Relaxed structures: Pnma LaLuO3(100) on I4/mmm Sr2TiO4(001)

2 cells of LaLuO3(100) on 6 of Sr2TiO4(001), with [001] along [1-10]; the film is strained by −0.7% and −5.0% in the plane and +2.7% along its normal. The learned potential PET-MAD placed the film on the substrate, for up to three pairs of terminations. DFT then relaxed up to 6 Å on each side of the interface, with the rest of the substrate held and the rest of the film rigid, and the same atoms of each slab alone.

The interface (28 La, 28 Lu, 156 O, 36 Sr and 18 Ti atoms), relaxed in r2SCAN+rVV10:
266
Lattice="3.8813 3.8813 0 -11.6439 11.6439 0 0 0 51.84" pbc="T T F"
O -0.007 3.88 6.634
O 3.874 3.88 6.634
O -3.888 7.762 6.634
O -0.007 7.762 6.634
O -7.769 11.643 6.634
O -3.888 11.643 6.634
Sr -1.936 1.946 6.8
Sr 1.946 1.946 6.8
Sr -5.817 5.828 6.8
Sr -1.936 5.828 6.8
Sr -9.698 9.709 6.8
Sr -5.817 9.709 6.8
Ti 0.002 0.004 8.574
O -0.003 1.941 8.586
Ti -3.879 3.885 8.574
O -1.944 3.882 8.588
Ti 0.002 3.885 8.574
O 1.937 3.882 8.588
O -3.884 5.823 8.586
O -0.003 5.823 8.586
Ti -7.76 7.767 8.574
O -5.825 7.764 8.588
Ti -3.879 7.767 8.574
O -1.944 7.764 8.588
O -7.766 9.704 8.586
O -3.884 9.704 8.586
O -9.707 11.645 8.588
Ti -7.76 11.648 8.574
O -5.825 11.645 8.588
O -7.766 13.585 8.586
Sr -1.939 1.944 10.432
Sr 1.942 1.944 10.432
Sr -5.82 5.825 10.432
Sr -1.939 5.825 10.432
Sr -9.702 9.706 10.432
Sr -5.82 9.706 10.432
O -0.005 3.882 10.587
O 3.876 3.882 10.587
O -3.886 7.763 10.587
O -0.005 7.763 10.587
O -7.768 11.645 10.587
O -3.886 11.645 10.587
O -1.941 1.941 12.9
O 1.941 1.941 12.9
O -5.822 5.822 12.9
O -1.941 5.822 12.9
O -9.703 9.703 12.9
O -5.822 9.703 12.9
Sr 0 0 13.059
Sr -3.881 3.881 13.059
Sr 0 3.881 13.059
Sr -7.763 7.763 13.059
Sr -3.881 7.763 13.059
Sr -7.763 11.644 13.059
Ti -1.941 1.941 14.89
O 0 1.941 14.89
Ti 1.941 1.941 14.89
O -1.941 3.881 14.89
O 1.941 3.881 14.89
Ti -5.822 5.822 14.89
O -3.881 5.822 14.89
Ti -1.941 5.822 14.89
O 0 5.822 14.89
O -5.822 7.763 14.89
O -1.941 7.763 14.89
Ti -9.703 9.703 14.89
O -7.763 9.703 14.89
Ti -5.822 9.703 14.89
O -3.881 9.703 14.89
O -9.703 11.644 14.89
O -5.822 11.644 14.89
O -7.763 13.585 14.89
Sr 0 0 16.721
Sr -3.881 3.881 16.721
Sr 0 3.881 16.721
Sr -7.763 7.763 16.721
Sr -3.881 7.763 16.721
Sr -7.763 11.644 16.721
O -1.941 1.941 16.879
O 1.941 1.941 16.879
O -5.822 5.822 16.879
O -1.941 5.822 16.879
O -9.703 9.703 16.879
O -5.822 9.703 16.879
O -3.818 3.896 19.114
O -3.887 7.668 19.095
O -7.731 7.817 19.147
O -0.079 3.865 19.22
Sr -1.932 5.777 19.294
Sr -5.852 5.855 19.286
Sr -5.88 9.715 19.322
O -11.572 11.651 19.273
O -7.851 11.665 19.321
Sr -1.83 1.873 19.368
Sr -9.732 9.775 19.412
Sr -9.691 13.555 19.448
Ti -0.017 7.749 20.959
O -1.929 7.751 21.009
O -3.891 9.67 20.987
O -3.911 5.778 21.116
O 0.007 5.867 21.075
O -5.819 7.724 21.08
Ti -3.884 7.734 21.06
Ti -3.88 11.597 21.128
O -5.783 11.661 21.07
O -1.996 3.9 21.234
Ti 0.016 3.909 21.205
O 1.896 3.891 21.157
O 0 2 21.31
O -7.738 9.677 21.256
Ti -7.704 11.647 21.314
Ti 3.867 3.879 21.432
O -7.727 13.566 21.411
O -9.661 11.642 21.537
Sr -2.068 5.943 22.851
Sr -5.648 9.483 22.862
Sr -1.937 9.617 22.93
Sr -2.088 2.146 23.02
O -3.816 7.769 22.966
Sr -9.443 9.549 23.094
O -3.866 11.393 23.128
O 3.523 4.035 23.176
O -0.11 4.262 23.215
Sr 1.821 1.96 23.276
O -7.204 11.444 23.302
O -0.314 7.655 23.449
O -2.846 5.747 25.146
O -9.233 11.644 25.138
O 0.236 2.369 25.204
O -5.761 8.645 25.16
O -2.225 9.298 25.448
La -0.74 4.553 25.633
Lu -0.343 8.093 25.619
La -6.955 10.727 25.637
O -2.517 2.831 25.724
O -8.647 8.91 25.736
Lu -7.226 7.252 25.83
O -8.278 14.774 25.77
Lu 2.654 5.052 26.11
La -3.841 7.614 26.11
Lu -6.396 14.072 26.22
La -9.74 13.343 26.647
O -1.119 6.562 27.168
O -4.915 10.361 27.22
O 0.981 4.311 27.274
O -7.205 12.394 27.282
O -3.915 5.198 27.773
O -6.28 7.558 27.772
O -0.391 1.682 27.939
O -9.783 11.048 28.005
La 0.839 6.609 28.582
O -3.407 8.06 28.579
La -4.871 12.306 28.669
Lu -2.394 6.167 28.929
Lu -5.294 9.061 28.956
O -9.251 13.857 28.966
Lu 0.495 3.294 29.114
Lu -8.184 11.961 29.145
O -1.394 4.278 29.277
La -5.682 5.73 29.337
O -7.192 10.065 29.298
La -11.561 11.589 29.521
O -0.851 7.039 30.211
O -4.457 10.611 30.24
O 1.34 4.853 30.282
O -6.611 12.791 30.3
O 0.141 2.153 30.897
O -3.498 5.799 30.898
O -5.681 7.975 30.897
O -9.32 11.621 30.898
La -0.864 4.777 31.737
La -6.686 10.599 31.737
O -2.358 9.105 31.811
O -8.18 14.927 31.811
Lu 2.453 5.186 32.104
Lu -0.458 8.095 32.103
Lu -3.369 11.008 32.104
Lu -6.28 13.917 32.103
O -2.441 3.204 32.394
O -8.263 9.026 32.394
La -3.935 7.533 32.467
La -9.757 13.355 32.467
O 0.884 4.336 33.306
O -1.298 6.51 33.307
O -4.938 10.158 33.306
O -7.12 12.332 33.307
O -0.331 1.66 33.959
O -3.97 5.309 33.957
O -6.152 7.482 33.959
O -9.792 11.131 33.957
La 0.918 6.561 34.799
La -4.904 12.383 34.799
O -3.41 8.055 34.87
O -9.232 13.877 34.87
Lu 0.514 3.244 35.161
Lu -2.399 6.154 35.16
Lu -5.308 9.066 35.161
Lu -8.221 11.976 35.16
O -1.387 4.253 35.452
La -5.715 5.749 35.526
O -7.209 10.075 35.452
La -11.537 11.571 35.526
O 1.352 4.829 36.368
O -0.828 7.003 36.367
O -4.47 10.651 36.368
O -6.65 12.825 36.367
O 0.141 2.153 37.014
O -3.498 5.799 37.015
O -5.681 7.975 37.014
O -9.32 11.621 37.015
La -0.864 4.777 37.854
O -2.358 9.105 37.928
La -6.686 10.599 37.854
O -8.18 14.927 37.928
Lu 2.453 5.186 38.22
Lu -0.458 8.095 38.22
Lu -3.369 11.008 38.22
Lu -6.28 13.917 38.22
O -2.441 3.204 38.511
O -8.263 9.026 38.511
La -3.935 7.533 38.584
La -9.757 13.355 38.584
O 0.884 4.336 39.423
O -1.298 6.51 39.423
O -4.938 10.158 39.423
O -7.12 12.332 39.423
O -0.331 1.66 40.075
O -3.97 5.309 40.073
O -6.152 7.482 40.075
O -9.792 11.131 40.073
La 0.926 6.561 40.888
La -4.896 12.382 40.888
O -3.405 8.053 41.012
O -9.227 13.874 41.012
Lu 0.505 3.234 41.298
Lu -2.401 6.138 41.297
Lu -5.317 9.056 41.298
Lu -8.223 11.96 41.297
O -1.386 4.247 41.617
O -7.208 10.069 41.617
La -5.686 5.769 41.688
La -11.509 11.591 41.688
O 1.431 4.816 42.446
O -0.818 7.068 42.442
O -4.391 10.638 42.446
O -6.64 12.89 42.442
O 0.13 2.066 43.094
O -3.567 5.762 43.093
O -5.692 7.888 43.094
O -9.389 11.584 43.093
La -0.915 4.72 44.11
La -6.737 10.542 44.11
O -2.221 9.235 44.24
O -8.043 15.056 44.24
Lu 2.324 5.17 44.294
Lu -0.465 7.958 44.292
Lu -3.498 10.992 44.294
Lu -6.287 13.78 44.292
La -3.835 7.622 44.65
La -9.657 13.444 44.65
O -2.468 3.165 44.667
O -8.29 8.986 44.667
O 0.939 3.843 45.218
O -1.786 6.57 45.216
O -4.883 9.665 45.218
O -7.608 12.392 45.216

The strained slab of Pnma LaLuO3(100) alone (28 La, 28 Lu and 84 O atoms), relaxed in r2SCAN+rVV10:
140
Lattice="3.8813 3.8813 0 -11.6439 11.6439 0 0 0 33.6" pbc="T T F"
O 0.077 2.629 6.781
O -3.013 5.719 6.782
O -5.745 8.451 6.781
O -8.835 11.541 6.782
La -0.963 4.679 7.349
O -2.313 9.151 7.298
La -6.785 10.502 7.349
O -8.135 14.973 7.298
Lu -1.302 1.306 7.692
O -2.618 3.025 7.667
Lu -4.336 4.34 7.693
Lu -7.124 7.128 7.692
O -8.44 8.846 7.667
Lu -10.158 10.162 7.693
La -3.879 7.585 7.869
La -9.701 13.407 7.869
O 0.919 4.405 8.887
O -1.237 6.561 8.888
O -4.903 10.227 8.887
O -7.059 12.383 8.888
O -0.41 1.683 9.519
O -3.959 5.233 9.52
O -6.232 7.505 9.519
O -9.781 11.055 9.52
La 0.891 6.531 10.297
La -4.931 12.353 10.297
O -3.417 8.048 10.353
O -9.239 13.87 10.353
Lu 0.522 3.242 10.67
Lu -2.4 6.165 10.671
Lu -5.3 9.064 10.67
Lu -8.222 11.987 10.671
O -1.383 4.26 10.919
O -7.205 10.082 10.919
La -5.729 5.736 11.075
La -11.551 11.558 11.075
O 1.358 4.797 11.903
O -0.842 6.999 11.903
O -4.464 10.619 11.903
O -6.663 12.821 11.903
O 0.139 2.146 12.533
O -3.501 5.792 12.533
O -5.683 7.968 12.533
O -9.323 11.614 12.533
La -0.866 4.77 13.372
O -2.361 9.098 13.447
La -6.688 10.592 13.372
O -8.183 14.92 13.447
Lu 2.45 5.179 13.739
Lu -0.46 8.088 13.739
Lu -3.372 11.001 13.739
Lu -6.282 13.91 13.739
O -2.443 3.197 14.029
O -8.265 9.019 14.029
La -3.937 7.526 14.102
La -9.759 13.348 14.102
O 0.881 4.329 14.942
O -1.3 6.503 14.942
O -4.941 10.151 14.942
O -7.122 12.325 14.942
O -0.333 1.653 15.594
O -3.973 5.302 15.592
O -6.155 7.475 15.594
O -9.795 11.124 15.592
La 0.915 6.554 16.434
La -4.907 12.376 16.434
O -3.413 8.048 16.505
O -9.235 13.87 16.505
Lu 0.511 3.238 16.796
Lu -2.401 6.147 16.796
Lu -5.311 9.059 16.796
Lu -8.223 11.969 16.796
O -1.39 4.246 17.087
O -7.212 10.068 17.087
La -5.717 5.742 17.162
La -11.539 11.564 17.162
O 1.35 4.822 18.003
O -0.831 6.996 18.002
O -4.472 10.644 18.003
O -6.653 12.818 18.002
O 0.139 2.146 18.649
O -3.501 5.792 18.65
O -5.683 7.968 18.649
O -9.323 11.614 18.65
La -0.866 4.77 19.489
La -6.688 10.592 19.489
O -2.361 9.098 19.563
O -8.183 14.92 19.563
Lu 2.45 5.179 19.856
Lu -0.46 8.088 19.855
Lu -3.372 11.001 19.856
Lu -6.282 13.91 19.855
O -2.443 3.197 20.146
O -8.265 9.019 20.146
La -3.937 7.526 20.219
La -9.759 13.348 20.219
O 0.881 4.329 21.058
O -1.3 6.503 21.059
O -4.941 10.151 21.058
O -7.122 12.325 21.059
O -0.333 1.653 21.71
O -3.973 5.302 21.709
O -6.155 7.475 21.71
O -9.795 11.124 21.709
La 0.924 6.554 22.524
La -4.898 12.376 22.524
O -3.407 8.046 22.647
O -9.229 13.868 22.647
Lu 0.502 3.227 22.934
Lu -2.404 6.131 22.933
Lu -5.32 9.049 22.934
Lu -8.225 11.953 22.933
O -1.389 4.24 23.252
La -5.689 5.762 23.324
O -7.211 10.062 23.252
La -11.511 11.584 23.324
O 1.428 4.809 24.081
O -0.82 7.061 24.078
O -4.394 10.631 24.081
O -6.642 12.883 24.078
O 0.128 2.059 24.73
O -3.57 5.755 24.729
O -5.694 7.881 24.73
O -9.392 11.577 24.729
La -0.917 4.713 25.745
La -6.739 10.535 25.745
Lu 2.322 5.163 25.93
Lu -0.467 7.951 25.927
O -2.223 9.228 25.875
Lu -3.5 10.985 25.93
Lu -6.289 13.773 25.927
O -8.045 15.049 25.875
O -2.471 3.158 26.302
La -3.837 7.615 26.285
O -8.293 8.98 26.302
La -9.659 13.437 26.285
O 0.936 3.836 26.853
O -1.789 6.563 26.852
O -4.886 9.658 26.853
O -7.611 12.385 26.852
